Relaxed structures from a DFT study of one H2S molecule on free-standing graphene with a six-atom hole (one ring) whose 6 rim atoms are replaced by N

They can include metastable forms, forms that only their symmetry keeps from distorting, and reference structures, such as a clean host or a free molecule. Many lattices were held, and may come from another functional. Learned potentials proposed many of the starting structures, and made any amorphous part.

A sheet (60 C, 2 H, 6 N and 1 S atoms), relaxed in r2SCAN+rVV10:
69
Lattice="14.7365 0 0 -7.3683 12.7622 0 0 0 14" pbc="T T F"
N 12.217 1.489 0.048
N -0.059 2.91 0.049
N 7.306 9.996 0.048
N -4.97 11.416 0.05
C 3.56 0.814 0.066
C 6.072 0.778 0.068
C 8.544 0.778 0.07
C 11.057 0.815 0.062
N 2.4 1.492 0.072
C 4.828 1.484 0.066
C 7.308 1.483 0.07
C 9.788 1.483 0.07
C 2.392 2.835 0.067
C 12.225 2.832 0.058
C 4.838 2.9 0.069
C 7.308 2.909 0.072
C 9.778 2.899 0.072
C -1.225 3.575 0.059
C 1.105 3.577 0.064
C 3.607 3.599 0.067
C 6.078 3.616 0.072
C 8.538 3.616 0.074
C 11.011 3.597 0.071
C -1.281 5.009 0.072
C 1.161 5.011 0.072
C 3.618 5.029 0.069
C 6.081 5.034 0.073
C 8.535 5.034 0.075
C 10.998 5.028 0.075
C -2.514 5.735 0.075
C -0.061 5.727 0.073
C 2.393 5.736 0.072
C 4.846 5.747 0.072
C 7.308 5.746 0.074
C 9.77 5.747 0.076
C -2.523 7.158 0.076
C -0.061 7.159 0.075
C 2.401 7.158 0.072
C 4.854 7.17 0.072
C 7.308 7.178 0.073
C 9.761 7.17 0.076
C -3.751 7.877 0.076
C -1.288 7.871 0.076
C 1.166 7.871 0.073
C 3.629 7.876 0.069
C 6.086 7.895 0.071
C 8.529 7.896 0.072
C -3.763 9.308 0.072
C -1.291 9.29 0.074
C 1.169 9.29 0.072
C 3.641 9.306 0.066
C 6.142 9.328 0.063
C 8.472 9.331 0.059
C -2.531 10.006 0.073
C -0.061 9.996 0.073
C 2.409 10.006 0.068
C -4.978 10.074 0.059
C 4.855 10.07 0.065
C -2.541 11.422 0.071
C -0.061 11.422 0.071
C 2.419 11.422 0.066
N 4.847 11.413 0.07
C -3.81 12.091 0.063
C -1.297 12.127 0.071
C 1.175 12.127 0.068
C 3.687 12.092 0.065
H 0.769 0.531 1.393
H 6.465 12.368 1.39
S 14.667 0.069 2.342

A sheet (60 C, 2 H, 6 N and 1 S atoms), relaxed in r2SCAN+rVV10:
69
Lattice="14.7365 0 0 -7.3683 12.7622 0 0 0 14" pbc="T T F"
S 7.365 11.347 6.263
N 7.368 9.906 7.247
H -5.73 11.837 7.407
H 5.729 11.84 7.427
C 6.151 9.25 7.48
C 8.584 9.251 7.479
C 7.368 5.694 7.624
C 4.91 7.103 7.641
C 7.368 7.11 7.569
C 9.826 7.104 7.642
C 6.138 7.83 7.57
C 8.598 7.83 7.572
C -4.912 9.953 7.584
C 4.912 9.953 7.59
N -4.844 11.336 7.642
C 6.138 0.72 7.722
C 8.598 0.72 7.724
C 3.643 0.753 7.698
C 11.093 0.753 7.707
N 2.467 1.411 7.69
C 4.906 1.423 7.708
C 7.368 1.427 7.716
C 9.83 1.423 7.713
N 12.268 1.411 7.698
N 0 2.828 7.697
C 2.451 2.755 7.692
C 4.905 2.84 7.694
C 7.368 2.847 7.693
C 9.831 2.84 7.698
C 12.286 2.754 7.697
C -1.165 3.494 7.698
C 1.166 3.495 7.696
C 3.668 3.527 7.689
C 11.068 3.528 7.693
C 6.139 3.556 7.682
C 8.597 3.557 7.683
C -1.222 4.931 7.702
C 1.222 4.931 7.7
C 3.677 4.955 7.683
C 6.138 4.973 7.653
C 8.598 4.974 7.654
C 11.059 4.954 7.686
C 0 5.649 7.706
C -2.45 5.657 7.695
C 2.45 5.658 7.693
C 4.907 5.676 7.661
C 9.829 5.677 7.663
C -2.452 7.081 7.694
C 0.001 7.08 7.713
C 2.452 7.081 7.692
C -3.683 7.802 7.663
C -1.226 7.791 7.712
C 1.227 7.791 7.712
C 3.683 7.801 7.662
C -3.691 9.224 7.656
C -1.231 9.219 7.723
C 1.232 9.219 7.724
C 3.693 9.225 7.658
C -2.46 9.931 7.706
C 0 9.93 7.734
C 2.46 9.932 7.709
N 4.846 11.337 7.66
C -2.461 11.359 7.718
C 0 11.352 7.737
C 2.462 11.359 7.722
C -3.698 12.054 7.692
C -1.23 12.064 7.733
C 1.23 12.065 7.734
C 3.698 12.055 7.702

A sheet (60 C, 2 H, 6 N and 1 S atoms), relaxed in r2SCAN+rVV10:
69
Lattice="14.7365 0 0 -7.3683 12.7622 0 0 0 14" pbc="T T F"
H -6.893 11.966 11.188
S 14.572 0.255 11.72
H 7.44 12.601 12.975
C 6.124 0.717 13.963
C 8.597 0.717 13.965
C 3.61 0.753 13.977
C 11.112 0.753 13.981
N 2.45 1.429 13.994
C 4.879 1.422 13.966
C 7.361 1.421 13.963
C 9.842 1.422 13.97
N 12.271 1.429 13.989
N -0.008 2.849 13.992
C 2.444 2.771 13.982
C 4.89 2.838 13.965
C 7.36 2.847 13.962
C 9.831 2.838 13.968
C 12.276 2.772 13.981
C -1.173 3.515 13.982
C 1.157 3.513 13.982
C 3.658 3.536 13.967
C 11.062 3.537 13.971
C 6.13 3.554 13.962
C 8.59 3.554 13.963
C -1.229 4.948 13.971
C 1.213 4.948 13.97
C 3.67 4.966 13.963
C 6.133 4.972 13.961
C 8.588 4.972 13.962
C 11.051 4.967 13.967
C -2.462 5.674 13.967
C -0.008 5.666 13.967
C 2.445 5.673 13.964
C 4.898 5.685 13.961
C 7.36 5.684 13.961
C 9.822 5.685 13.964
C -2.47 7.097 13.964
C -0.008 7.098 13.963
C 2.454 7.097 13.961
C 4.906 7.108 13.962
C 7.36 7.116 13.962
C 9.814 7.108 13.963
C -3.698 7.815 13.963
C -1.235 7.81 13.963
C 1.219 7.81 13.961
C 3.682 7.815 13.961
C 6.139 7.834 13.963
C 8.582 7.834 13.962
C -3.71 9.245 13.964
C -1.237 9.228 13.962
C 1.222 9.229 13.961
C 3.694 9.245 13.964
C 6.194 9.268 13.968
C 8.526 9.267 13.963
C -2.478 9.945 13.964
C -0.008 9.935 13.962
C 2.463 9.945 13.964
N 7.36 9.934 13.965
C -4.924 10.01 13.964
C 4.908 10.011 13.974
N -4.918 11.353 13.967
C -2.489 11.361 13.966
C -0.008 11.361 13.963
C 2.474 11.361 13.967
N 4.903 11.353 13.992
C -3.759 12.03 13.971
C 3.744 12.029 13.98
C -1.244 12.066 13.964
C 1.229 12.066 13.964
